Relaxed surfaces of P5Ac6Te2Rb (P63/mmc)

Miller indices refer to the conventional cell with roughly a = 4.5 Å, c = 54.1 Å. A slab's termination, or an adsorbate's site, needn't be the most stable one. Unless it was free, the lattice is the bulk crystal's, which may come from another functional.

A (0001) slab (24 Ac, 20 P, 4 Rb and 8 Te atoms), relaxed in r2SCAN:
56
Lattice="4.5395 0 0 0 7.8626 0 0 0 69.9662" pbc="T T F"
Rb 2.27 1.319 8.338
Te 2.27 3.978 10.457
Te 0 7.814 10.468
Ac 0 2.639 12.437
Ac 2.27 6.536 12.485
P 2.27 1.309 14.259
P 0 5.243 14.267
Ac 0 0.007 16.061
Ac 2.27 3.925 16.064
P 0 2.622 17.86
P 2.27 6.551 17.86
Ac 2.27 1.309 19.66
Ac 0 5.243 19.658
P 0 0.001 21.456
P 2.27 3.93 21.457
Ac 0 2.621 23.254
Ac 2.27 6.551 23.253
P 2.27 1.31 25.051
P 0 5.242 25.051
Ac 0 0 26.848
Ac 2.27 3.931 26.848
P 0 2.621 28.65
P 2.27 6.552 28.65
Ac 2.27 1.309 30.454
Ac 0 5.241 30.454
Te 0 -0.001 32.449
Te 2.27 3.931 32.449
Rb 0 2.62 34.983
Rb 2.27 6.552 34.983
Te 0 -0.001 37.517
Te 2.27 3.931 37.517
Ac 2.27 1.31 39.512
Ac 0 5.241 39.512
P 0 2.62 41.317
P 2.27 6.552 41.317
Ac 0 -0.001 43.118
Ac 2.27 3.931 43.118
P 2.27 1.31 44.915
P 0 5.241 44.915
Ac 0 2.62 46.713
Ac 2.27 6.552 46.713
P 2.27 3.932 48.51
P 0 7.861 48.51
Ac 2.27 1.312 50.308
Ac 0 5.24 50.306
P 0 2.619 52.106
P 2.27 6.554 52.106
Ac 2.27 3.938 53.905
Ac 0 7.856 53.902
P 2.27 1.311 55.699
P 0 5.24 55.707
Ac 0 2.604 57.481
Ac 2.27 6.571 57.529
Te 0 0.046 59.51
Te 2.27 3.883 59.498
Rb 0 5.25 61.628

A (0001) slab (12 Ac, 10 P, 2 Rb and 4 Te atoms), relaxed in r2SCAN with the first 23 atoms held:
28
Lattice="4.5395 0 0 -2.2697 3.9313 0 0 0 67.4362" pbc="T T F"
Ac 0 0 13.546
P 2.27 1.31 15.343
Ac 0 2.621 17.14
P 0 0 18.937
Ac 2.27 1.31 20.733
P 0 2.621 22.53
Ac 0 0 24.327
P 2.27 1.31 26.127
Ac 0 2.621 27.93
Te 0 0 29.923
Rb 2.27 1.31 32.453
Te 0 0 34.983
Ac 0 2.621 36.977
P 2.27 1.31 38.78
Ac 0 0 40.579
P 0 2.621 42.376
Ac 2.27 1.31 44.173
P 0 0 45.97
Ac 0 2.621 47.766
P 2.27 1.31 49.564
Ac 0 0 51.36
P 0 2.621 53.16
Ac 2.27 1.31 54.963
Te 0 0 7.961
Ac 2.27 1.31 9.908
P 0 2.621 11.788
Te 0 0 57.048
Rb 0 2.621 59.356
